Relaxed structures from a DFT study of interstitial C at the (111) twin boundary in MnP-type NiSi

They can include metastable forms and reference structures, such as a clean host or a free molecule. Learned potentials proposed many of the starting structures, and made any amorphous part.

A bicrystal and its third vector (1 C, 120 Ni and 120 Si atoms), relaxed in r2SCAN:
241
Lattice="10.3848 6.2326 0 -7.9396 6.2326 0 0 0 25.4394" pbc="T T T"
Ni 0.101 1.31 0
Ni -0.795 5.011 0
Ni 5.314 5.011 0
Ni -1.736 7.542 0
Ni 4.377 7.544 0
Ni 3.486 11.243 0
Si -4.028 7.242 1.133
Si 2.082 7.244 1.133
Si 8.189 7.243 1.132
Ni 2.18 2.551 1.298
Si -0.034 3.243 1.3
Si -2.481 4.26 1.332
Si 3.627 4.261 1.333
Ni 0.349 8.785 1.296
Ni 6.457 8.783 1.296
Si -1.867 9.474 1.299
Si 4.243 9.476 1.302
Si 1.798 10.494 1.332
Ni -4.702 5.04 1.544
Ni 1.407 5.041 1.539
Ni 7.515 5.039 1.537
Si 5.778 6.58 1.65
Si -6.44 6.579 1.652
Si -0.332 6.58 1.65
Ni -2.553 6.245 2.482
Ni 3.556 6.246 2.482
Ni 9.663 6.246 2.483
Ni -1.696 2.526 2.758
Ni -3.529 8.758 2.759
Ni 2.581 8.76 2.759
Si 2.14 2.174 3.501
Si 0.306 8.407 3.498
Si 6.412 8.409 3.499
Ni 0.429 3.695 3.67
Ni -1.405 9.927 3.665
Ni 4.701 9.928 3.675
Si -4.291 5.479 3.803
Si 1.818 5.482 3.799
Si 7.923 5.481 3.799
Si -1.823 4.498 3.888
Si 4.283 4.498 3.886
Si 2.451 10.732 3.886
Ni -6.521 6.242 4.001
Ni -0.413 6.242 4.001
Ni 5.692 6.242 3.998
Si -0.303 1.535 4.246
Si -2.136 7.766 4.245
Si 3.97 7.767 4.251
Ni -4.39 7.478 4.99
Ni 1.715 7.48 4.986
Ni 7.825 7.479 4.983
Ni -3.543 3.738 5.239
Ni 2.565 3.741 5.24
Ni 0.731 9.974 5.238
Si 0.31 3.437 5.958
Si -1.53 9.668 5.951
Si 4.583 9.671 5.961
Ni -1.399 4.965 6.175
Ni 4.702 4.966 6.171
Ni 2.879 11.202 6.168
Si -6.112 6.737 6.321
Si -0.007 6.73 6.314
Si 6.098 6.734 6.308
Si -3.658 5.728 6.391
Si 2.449 5.733 6.391
Si 8.56 5.734 6.389
Ni -0.429 1.264 6.531
Ni -2.262 7.496 6.532
Ni 3.842 7.497 6.539
Si -2.137 2.793 6.745
Si 2.137 9.03 6.745
Si 3.969 2.793 6.754
Ni 1.714 2.494 7.474
Ni -0.124 8.724 7.463
Ni 5.988 8.73 7.47
Ni -5.382 4.994 7.729
Ni 0.733 4.982 7.725
Ni 6.837 4.983 7.711
Si 2.74 10.926 8.449
Si -1.519 4.684 8.463
Si 4.578 4.696 8.458
Ni -3.242 6.215 8.698
Ni 2.858 6.222 8.708
Ni 8.959 6.226 8.704
Si -0.006 1.741 8.807
Si -1.836 7.964 8.816
Si 4.265 7.971 8.82
Si -5.467 6.993 8.93
Si 0.626 6.982 8.894
Si 6.725 6.98 8.884
Ni -2.262 2.534 9.03
Ni 3.86 2.53 9.044
Ni 2.019 8.769 9.031
Si -3.969 4.061 9.212
Si 2.14 4.053 9.228
Si 0.313 10.29 9.201
Ni 5.992 3.712 9.932
Ni 4.133 9.94 9.949
Ni -0.154 3.692 9.992
Ni -7.22 6.217 10.196
Ni -1.12 6.22 10.213
Ni 4.987 6.222 10.221
Si 2.774 5.882 11.049
Si 8.871 5.882 11.041
Si -3.353 5.91 11.056
Ni 1.041 7.424 11.146
Ni 7.111 7.419 11.126
Ni -5.096 7.461 11.265
Si 0.499 1.9 11.395
Si -1.857 2.999 11.41
Si 4.357 3.022 11.39
Ni -4.054 3.702 11.418
Ni 2.078 3.695 11.441
Si -1.178 8.197 11.375
Si 4.907 8.204 11.385
Si 2.47 9.228 11.415
Ni 0.255 9.916 11.413
Si -5.791 5.216 11.583
Si 6.454 5.224 11.583
Si 0.339 5.251 11.587
Ni -1.214 1.203 12.72
C 1.832 2.208 12.719
Ni -1.974 4.93 12.719
Ni 4.165 4.923 12.719
Ni -2.868 7.471 12.72
Ni 3.219 7.453 12.719
Ni 2.311 11.165 12.719
Si -5.79 5.216 13.856
Si 6.454 5.224 13.856
Si 0.339 5.251 13.853
Si 0.5 1.9 14.044
Si -1.856 2.999 14.029
Si 4.356 3.023 14.049
Ni -4.053 3.701 14.02
Ni 2.077 3.695 13.997
Si 2.47 9.228 14.024
Ni 0.255 9.915 14.026
Si -1.178 8.196 14.064
Si 4.907 8.203 14.054
Ni -5.096 7.46 14.173
Ni 1.042 7.423 14.293
Ni 7.112 7.418 14.314
Si -3.353 5.909 14.383
Si 2.775 5.881 14.39
Si 8.871 5.881 14.398
Ni -7.22 6.217 15.243
Ni -1.12 6.219 15.226
Ni 4.988 6.222 15.22
Ni -0.153 3.691 15.447
Ni 5.993 3.711 15.508
Ni 4.133 9.94 15.49
Si -3.968 4.06 16.226
Si 2.141 4.052 16.21
Si 0.314 10.289 16.238
Ni -2.261 2.533 16.408
Ni 3.861 2.529 16.393
Ni 2.019 8.768 16.407
Si -5.466 6.992 16.508
Si 0.626 6.982 16.545
Si -0.006 1.74 16.633
Si 6.726 6.98 16.555
Si -1.836 7.963 16.624
Si 4.264 7.97 16.619
Ni -3.242 6.214 16.741
Ni 2.857 6.221 16.731
Ni 8.96 6.226 16.735
Si -1.518 4.683 16.976
Si 4.578 4.695 16.981
Si 2.741 10.925 16.989
Ni -5.38 4.994 17.71
Ni 0.735 4.982 17.715
Ni 6.838 4.983 17.729
Ni 1.715 2.493 17.966
Ni -0.124 8.724 17.977
Ni 5.989 8.729 17.969
Si -2.136 2.793 18.694
Si 3.97 2.792 18.685
Si 2.138 9.03 18.693
Ni -0.428 1.263 18.908
Ni -2.261 7.495 18.908
Ni 3.843 7.496 18.9
Si -3.657 5.728 19.048
Si 2.45 5.733 19.048
Si 8.561 5.734 19.05
Si -6.112 6.736 19.119
Si -0.006 6.729 19.125
Si 6.098 6.734 19.131
Ni -1.399 4.965 19.264
Ni 4.702 4.966 19.268
Ni 2.879 11.202 19.27
Si 0.31 3.436 19.481
Si -1.53 9.667 19.489
Si 4.583 9.671 19.479
Ni -3.543 3.738 20.2
Ni 2.566 3.741 20.199
Ni 0.731 9.974 20.201
Ni -4.39 7.478 20.449
Ni 1.714 7.479 20.453
Ni 7.824 7.479 20.456
Si -0.303 1.535 21.194
Si -2.136 7.766 21.195
Si 3.97 7.767 21.189
Ni -6.52 6.241 21.437
Ni -0.412 6.241 21.437
Ni 5.693 6.242 21.44
Si -1.823 4.498 21.551
Si 4.284 4.498 21.553
Si -4.29 5.479 21.636
Si 1.818 5.481 21.641
Si 7.924 5.48 21.641
Si 2.452 10.732 21.553
Ni 0.429 3.694 21.77
Ni -1.405 9.926 21.776
Ni 4.701 9.927 21.766
Si 2.139 2.173 21.938
Si 0.306 8.407 21.942
Si 6.412 8.408 21.941
Ni -1.696 2.526 22.682
Ni -3.53 8.758 22.681
Ni 2.581 8.76 22.68
Ni -2.553 6.245 22.956
Ni 3.557 6.246 22.957
Ni 9.662 6.246 22.956
Si -6.44 6.579 23.787
Si -0.332 6.58 23.788
Si 5.778 6.58 23.789
Ni -4.702 5.04 23.895
Ni 1.407 5.041 23.901
Ni 7.515 5.039 23.903
Ni 2.18 2.551 24.141
Si -0.034 3.243 24.14
Si -2.481 4.26 24.107
Si 3.627 4.261 24.107
Ni 0.349 8.785 24.143
Ni 6.457 8.783 24.143
Si -1.867 9.474 24.14
Si 4.243 9.476 24.138
Si 1.798 10.494 24.108
Si -4.028 7.242 24.306
Si 2.082 7.244 24.307
Si 8.189 7.243 24.307

A bicrystal and its third vector (120 Ni and 120 Si atoms), relaxed in r2SCAN:
240
Lattice="10.3848 6.2326 0 -7.9396 6.2326 0 0 0 25.4117" pbc="T T T"
Ni 0.098 1.315 0
Ni -0.796 5.015 0
Ni 5.312 5.015 0
Ni -1.733 7.548 0
Ni 4.375 7.548 0
Ni 3.481 11.248 0
Si -4.03 7.246 1.133
Si 2.078 7.246 1.133
Si 8.186 7.246 1.133
Ni 2.178 2.555 1.299
Si -0.037 3.247 1.3
Si -2.484 4.266 1.332
Si 3.625 4.266 1.332
Ni 0.347 8.788 1.299
Ni 6.455 8.788 1.299
Si -1.869 9.48 1.3
Si 4.239 9.48 1.3
Si 1.793 10.498 1.332
Ni -4.706 5.044 1.545
Ni 1.403 5.044 1.545
Ni 7.511 5.044 1.545
Si -6.444 6.584 1.651
Si -0.336 6.584 1.651
Si 5.773 6.584 1.651
Ni -2.557 6.249 2.486
Ni 3.552 6.249 2.486
Ni 9.66 6.249 2.486
Ni -1.699 2.529 2.758
Ni -3.53 8.762 2.758
Ni 2.578 8.762 2.758
Si 2.136 2.177 3.501
Si 0.304 8.41 3.501
Si 6.413 8.41 3.501
Ni 0.424 3.696 3.67
Ni -1.407 9.929 3.67
Ni 4.701 9.929 3.67
Si -4.293 5.482 3.804
Si 1.816 5.482 3.804
Si 7.924 5.482 3.804
Si -1.826 4.501 3.886
Si 4.283 4.501 3.886
Si 2.451 10.733 3.886
Ni -6.522 6.244 3.999
Ni -0.414 6.244 3.999
Ni 5.694 6.244 3.999
Si -0.306 1.536 4.247
Si -2.138 7.769 4.247
Si 3.97 7.769 4.247
Ni -4.393 7.481 4.99
Ni 1.715 7.481 4.99
Ni 7.823 7.481 4.99
Ni -3.543 3.742 5.241
Ni 2.565 3.742 5.241
Ni 0.733 9.974 5.241
Si 0.305 3.435 5.955
Si -1.527 9.668 5.955
Si 4.582 9.668 5.955
Ni -1.4 4.967 6.17
Ni 4.708 4.967 6.17
Ni 2.877 11.199 6.17
Si -6.117 6.732 6.313
Si -0.009 6.732 6.313
Si 6.099 6.732 6.313
Si -3.654 5.733 6.393
Si 2.454 5.733 6.393
Si 8.562 5.733 6.393
Ni -0.431 1.266 6.535
Ni -2.263 7.498 6.535
Ni 3.845 7.498 6.535
Si -2.136 2.797 6.751
Si 3.972 2.797 6.751
Si 2.14 9.03 6.751
Ni 1.712 2.491 7.465
Ni -0.12 8.723 7.465
Ni 5.989 8.723 7.465
Ni -5.378 4.984 7.716
Ni 0.731 4.984 7.716
Ni 6.839 4.984 7.716
Si -1.525 4.696 8.458
Si 4.583 4.696 8.458
Si 2.752 10.929 8.458
Ni -3.249 6.222 8.706
Ni 2.859 6.222 8.706
Ni 8.967 6.222 8.706
Si -0.006 1.732 8.82
Si -1.837 7.964 8.82
Si 4.271 7.964 8.82
Si -5.478 6.984 8.902
Si 0.63 6.984 8.902
Si 6.738 6.984 8.902
Ni -2.256 2.536 9.036
Ni 3.852 2.536 9.036
Ni 2.021 8.769 9.036
Si -3.967 4.055 9.205
Si 2.141 4.055 9.205
Si 0.309 10.288 9.205
Ni -0.133 3.704 9.948
Ni 5.975 3.704 9.948
Ni 4.144 9.936 9.948
Ni -7.214 6.217 10.22
Ni -1.106 6.217 10.22
Ni 5.002 6.217 10.22
Si -3.327 5.881 11.055
Si 2.781 5.881 11.055
Si 8.889 5.881 11.055
Ni -5.065 7.421 11.16
Ni 1.043 7.421 11.16
Ni 7.151 7.421 11.16
Si 0.652 1.967 11.374
Si -1.794 2.985 11.406
Si 4.314 2.985 11.406
Ni -4.01 3.677 11.407
Ni 2.098 3.677 11.407
Si -1.179 8.2 11.374
Si 4.929 8.2 11.374
Si 2.482 9.218 11.406
Ni 0.267 9.91 11.407
Si -5.741 5.22 11.573
Si 0.367 5.22 11.573
Si 6.476 5.22 11.573
Ni -1.035 1.218 12.706
Ni -1.93 4.917 12.706
Ni 4.178 4.917 12.706
Ni -2.867 7.45 12.706
Ni 3.241 7.45 12.706
Ni 2.347 11.15 12.706
Si -5.741 5.22 13.839
Si 0.367 5.22 13.839
Si 6.476 5.22 13.839
Si 0.652 1.967 14.038
Si -1.794 2.985 14.006
Si 4.314 2.985 14.006
Ni -4.01 3.677 14.004
Ni 2.098 3.677 14.004
Si -1.179 8.2 14.038
Si 4.929 8.2 14.038
Si 2.482 9.218 14.006
Ni 0.267 9.91 14.004
Ni -5.065 7.421 14.251
Ni 1.043 7.421 14.251
Ni 7.151 7.421 14.251
Si -3.327 5.881 14.357
Si 2.781 5.881 14.357
Si 8.889 5.881 14.357
Ni -7.214 6.217 15.191
Ni -1.106 6.217 15.191
Ni 5.002 6.217 15.191
Ni -0.133 3.704 15.464
Ni 5.975 3.704 15.464
Ni 4.144 9.936 15.464
Si -3.967 4.055 16.207
Si 2.141 4.055 16.207
Si 0.309 10.288 16.207
Ni -2.256 2.536 16.375
Ni 3.852 2.536 16.375
Ni 2.021 8.769 16.375
Si -5.478 6.984 16.51
Si 0.63 6.984 16.51
Si 6.738 6.984 16.51
Si -0.006 1.732 16.592
Si -1.837 7.964 16.592
Si 4.271 7.964 16.592
Ni -3.249 6.222 16.705
Ni 2.859 6.222 16.705
Ni 8.967 6.222 16.705
Si -1.525 4.696 16.953
Si 4.583 4.696 16.953
Si 2.752 10.929 16.953
Ni -5.378 4.984 17.696
Ni 0.731 4.984 17.696
Ni 6.839 4.984 17.696
Ni 1.712 2.491 17.947
Ni -0.12 8.723 17.947
Ni 5.989 8.723 17.947
Si -2.136 2.797 18.661
Si 3.972 2.797 18.661
Si 2.14 9.03 18.661
Ni -0.431 1.266 18.876
Ni -2.263 7.498 18.876
Ni 3.845 7.498 18.876
Si -3.654 5.733 19.019
Si 2.454 5.733 19.019
Si 8.562 5.733 19.019
Si -6.117 6.732 19.099
Si -0.009 6.732 19.099
Si 6.099 6.732 19.099
Ni -1.4 4.967 19.241
Ni 4.708 4.967 19.241
Ni 2.877 11.199 19.241
Si 0.305 3.435 19.457
Si -1.527 9.668 19.457
Si 4.582 9.668 19.457
Ni -3.543 3.742 20.171
Ni 2.565 3.742 20.171
Ni 0.733 9.974 20.171
Ni -4.393 7.481 20.421
Ni 1.715 7.481 20.421
Ni 7.823 7.481 20.421
Si -0.306 1.536 21.164
Si -2.138 7.769 21.164
Si 3.97 7.769 21.164
Ni -6.522 6.244 21.412
Ni -0.414 6.244 21.412
Ni 5.694 6.244 21.412
Si -1.826 4.501 21.525
Si 4.283 4.501 21.525
Si 2.451 10.733 21.525
Si -4.293 5.482 21.607
Si 1.816 5.482 21.607
Si 7.924 5.482 21.607
Ni 0.424 3.696 21.742
Ni -1.407 9.929 21.742
Ni 4.701 9.929 21.742
Si 2.136 2.177 21.911
Si 0.304 8.41 21.911
Si 6.413 8.41 21.911
Ni -1.699 2.529 22.654
Ni -3.53 8.762 22.654
Ni 2.578 8.762 22.654
Ni -2.557 6.249 22.926
Ni 3.552 6.249 22.926
Ni 9.66 6.249 22.926
Si -6.444 6.584 23.76
Si -0.336 6.584 23.76
Si 5.773 6.584 23.76
Ni -4.706 5.044 23.866
Ni 1.403 5.044 23.866
Ni 7.511 5.044 23.866
Ni 2.178 2.555 24.113
Si -0.037 3.247 24.112
Si -2.484 4.266 24.079
Si 3.625 4.266 24.079
Ni 0.347 8.788 24.113
Ni 6.455 8.788 24.113
Si -1.869 9.48 24.112
Si 4.239 9.48 24.112
Si 1.793 10.498 24.079
Si -4.03 7.246 24.279
Si 2.078 7.246 24.279
Si 8.186 7.246 24.279

A bicrystal and its third vector (1 C, 40 Ni and 40 Si atoms), relaxed in r2SCAN:
81
Lattice="6.1081 0 -0.0002 -1.8314 6.2326 0.0001 -0.001 0 25.4718" pbc="T T T"
Ni 0.112 1.3 0.001
Ni -0.779 5.001 0.001
Si 3.928 1.004 1.134
Ni 2.196 2.542 1.295
Si -0.019 3.233 1.302
Si 3.643 4.251 1.333
Ni 1.422 5.032 1.541
Si 1.516 0.338 1.651
Ni 5.404 0.006 2.479
Ni 4.426 2.52 2.76
Si 2.149 2.171 3.498
Ni 0.439 3.691 3.674
Si 1.83 5.478 3.8
Si 4.296 4.493 3.889
Ni 1.428 0.005 4.004
Si -0.292 1.53 4.245
Ni 3.558 1.243 4.985
Ni 2.576 3.735 5.239
Si 0.318 3.436 5.962
Ni -1.392 4.963 6.176
Si 1.837 0.503 6.32
Si 2.455 5.726 6.387
Ni 5.69 1.255 6.529
Si 3.976 2.785 6.751
Ni 1.72 2.499 7.478
Ni 0.738 4.992 7.735
Si 4.582 4.681 8.454
Ni 2.864 6.218 8.697
Si -0.007 1.744 8.801
Si 2.464 0.756 8.917
Ni 3.854 2.531 9.046
Si 2.147 4.061 9.235
Ni -0.136 3.704 9.967
Ni -1.133 6.224 10.192
Si 2.736 5.916 11.039
Ni 2.802 1.24 11.23
Si 0.493 1.903 11.405
Si 4.298 3.059 11.401
Ni 2.044 3.718 11.453
Si 0.287 5.25 11.598
Ni 4.885 1.236 12.737
C 1.816 2.209 12.737
Ni 4.102 4.966 12.738
Si 0.288 5.249 13.876
Ni 2.045 3.718 14.021
Si 0.494 1.902 14.069
Si 4.298 3.058 14.073
Ni 2.802 1.239 14.245
Si 2.735 5.915 14.435
Ni -1.133 6.223 15.282
Ni -0.135 3.703 15.507
Si 2.147 4.06 16.239
Ni 3.855 2.531 16.428
Si 2.464 0.755 16.557
Si -0.007 1.743 16.673
Ni 2.864 6.217 16.777
Si 4.582 4.68 17.02
Ni 0.738 4.991 17.739
Ni 1.72 2.498 17.997
Si 3.976 2.784 18.723
Ni 5.69 1.254 18.945
Si 2.455 5.726 19.088
Si 1.837 0.502 19.154
Ni -1.392 4.962 19.298
Si 0.318 3.435 19.512
Ni 2.575 3.734 20.235
Ni 3.558 1.242 20.489
Si -0.292 1.529 21.229
Ni 1.428 0.004 21.47
Si 4.296 4.492 21.585
Si 1.829 5.477 21.674
Ni 0.439 3.69 21.8
Si 2.149 2.17 21.976
Ni 4.425 2.52 22.714
Ni 5.403 0.005 22.995
Si 1.515 0.338 23.823
Ni 1.421 5.031 23.933
Si 3.641 4.251 24.14
Ni 2.194 2.541 24.179
Si -0.02 3.234 24.172
Si 3.926 1.003 24.34

A bicrystal and its third vector (40 Ni and 40 Si atoms), relaxed in r2SCAN:
80
Lattice="6.1081 0 0 -1.8314 6.2326 0 0 0 25.4183" pbc="T T T"
Ni 0.102 1.313 0
Ni -0.793 5.013 0
Si 3.912 1.011 1.133
Ni 2.181 2.553 1.299
Si -0.035 3.245 1.3
Si 3.627 4.264 1.333
Ni 1.405 5.042 1.546
Si 1.499 0.349 1.652
Ni 5.386 0.015 2.487
Ni 4.411 2.527 2.758
Si 2.137 2.176 3.501
Ni 0.426 3.696 3.671
Si 1.817 5.481 3.805
Si 4.284 4.499 3.887
Ni 1.419 0.009 4.001
Si -0.305 1.535 4.248
Ni 3.547 1.249 4.992
Ni 2.566 3.74 5.242
Si 0.305 3.435 5.956
Ni -1.4 4.968 6.172
Si 1.823 0.5 6.315
Si 2.453 5.732 6.395
Ni 5.677 1.265 6.537
Si 3.972 2.798 6.754
Ni 1.711 2.492 7.467
Ni 0.73 4.984 7.717
Si 4.581 4.697 8.461
Ni 2.858 6.223 8.708
Si -0.007 1.734 8.822
Si 2.459 0.752 8.904
Ni 3.851 2.537 9.039
Si 2.139 4.056 9.208
Ni -0.135 3.706 9.951
Ni -1.109 6.218 10.222
Si 2.778 5.883 11.057
Ni 2.872 1.191 11.163
Si 0.649 1.968 11.376
Si 4.311 2.988 11.409
Ni 2.095 3.679 11.41
Si 0.364 5.222 11.576
Ni 5.07 1.22 12.709
Ni 4.175 4.92 12.709
Si 0.364 5.222 13.842
Si 0.649 1.968 14.042
Si 4.311 2.988 14.009
Ni 2.095 3.679 14.008
Ni 2.872 1.191 14.255
Si 2.778 5.883 14.361
Ni -1.109 6.218 15.196
Ni -0.135 3.706 15.467
Si 2.139 4.056 16.21
Ni 3.851 2.537 16.38
Si 2.459 0.752 16.514
Si -0.007 1.734 16.596
Ni 2.858 6.223 16.71
Si 4.581 4.697 16.957
Ni 0.73 4.984 17.701
Ni 1.711 2.492 17.951
Si 3.972 2.798 18.665
Ni 5.677 1.265 18.881
Si 2.453 5.732 19.024
Si 1.823 0.5 19.104
Ni -1.4 4.968 19.246
Si 0.305 3.435 19.463
Ni 2.566 3.74 20.176
Ni 3.547 1.249 20.426
Si -0.305 1.535 21.17
Ni 1.419 0.009 21.417
Si 4.284 4.499 21.532
Si 1.817 5.481 21.614
Ni 0.426 3.696 21.748
Si 2.137 2.176 21.917
Ni 4.411 2.527 22.661
Ni 5.386 0.015 22.931
Si 1.499 0.349 23.767
Ni 1.405 5.042 23.872
Ni 2.181 2.553 24.12
Si -0.035 3.245 24.118
Si 3.627 4.264 24.086
Si 3.912 1.011 24.286
